Relaxed surfaces of FeNbO4 (P-421m)

Miller indices refer to the conventional cell with roughly a = 4.7 Å, c = 6.1 Å. A slab's termination, or an adsorbate's site, needn't be the most stable one. Unless it was free, the lattice is the bulk crystal's, which may come from another functional.

A (110) slab (16 Fe, 16 Nb and 64 O atoms), relaxed in r2SCAN:
96
Lattice="6.6079 0 0 0 12.1553 0 0 0 27.3192" pbc="T T F"
O 4.956 5.305 7.213
O 4.956 11.382 7.213
O 4.956 2.288 7.314
O 4.956 8.366 7.314
Nb 4.956 3.835 8.282
Nb 4.956 9.913 8.282
Fe 4.956 0.712 8.447
Fe 4.956 6.79 8.447
O 0.394 0.795 8.541
O 2.91 0.795 8.541
O 0.403 3.761 8.504
O 2.901 3.761 8.504
O 0.394 6.872 8.541
O 2.91 6.872 8.541
O 0.403 9.839 8.504
O 2.901 9.839 8.504
Nb 1.652 2.238 8.889
Fe 1.652 5.335 8.907
Nb 1.652 8.315 8.889
Fe 1.652 11.413 8.907
O 4.956 5.31 9.833
O 4.956 11.388 9.833
O 4.956 2.323 9.926
O 4.956 8.401 9.926
O 1.652 2.29 10.709
O 1.652 8.368 10.709
O 1.652 5.302 10.762
O 1.652 11.38 10.762
Fe 4.956 5.33 11.699
Fe 4.956 11.407 11.699
Nb 4.956 2.202 11.774
Nb 4.956 8.28 11.774
O 3.643 0.793 11.946
O 6.269 0.793 11.946
O 3.643 6.871 11.946
O 6.269 6.871 11.946
O 3.631 3.767 11.98
O 6.281 3.767 11.98
O 3.631 9.845 11.98
O 6.281 9.845 11.98
Fe 1.652 0.721 12.094
Fe 1.652 6.799 12.094
Nb 1.652 3.875 12.258
Nb 1.652 9.952 12.258
O 1.652 2.303 13.332
O 1.652 8.381 13.332
O 1.652 5.324 13.403
O 1.652 11.402 13.403
O 4.956 5.324 13.916
O 4.956 11.402 13.916
O 4.956 2.303 13.988
O 4.956 8.381 13.988
Nb 4.956 3.875 15.061
Nb 4.956 9.952 15.061
Fe 4.956 0.721 15.225
Fe 4.956 6.799 15.225
O 0.327 3.767 15.339
O 2.977 3.767 15.339
O 0.327 9.845 15.339
O 2.977 9.845 15.339
O 0.339 0.793 15.373
O 2.965 0.793 15.373
O 0.339 6.871 15.373
O 2.965 6.871 15.373
Nb 1.652 2.202 15.545
Nb 1.652 8.28 15.545
Fe 1.652 5.33 15.62
Fe 1.652 11.407 15.62
O 4.956 2.29 16.61
O 4.956 5.302 16.557
O 4.956 8.368 16.61
O 4.956 11.38 16.557
O 1.652 2.323 17.394
O 1.652 8.401 17.394
O 1.652 5.31 17.486
O 1.652 11.388 17.486
Nb 4.956 2.238 18.43
Fe 4.956 5.335 18.412
Nb 4.956 8.315 18.43
Fe 4.956 11.413 18.412
O 3.698 0.795 18.778
O 6.214 0.795 18.778
O 3.707 3.761 18.815
O 6.205 3.761 18.815
O 3.698 6.872 18.778
O 6.214 6.872 18.778
O 3.707 9.839 18.815
O 6.205 9.839 18.815
Fe 1.652 0.712 18.873
Fe 1.652 6.79 18.873
Nb 1.652 3.835 19.037
Nb 1.652 9.913 19.037
O 1.652 2.288 20.005
O 1.652 8.366 20.005
O 1.652 5.305 20.106
O 1.652 11.382 20.106
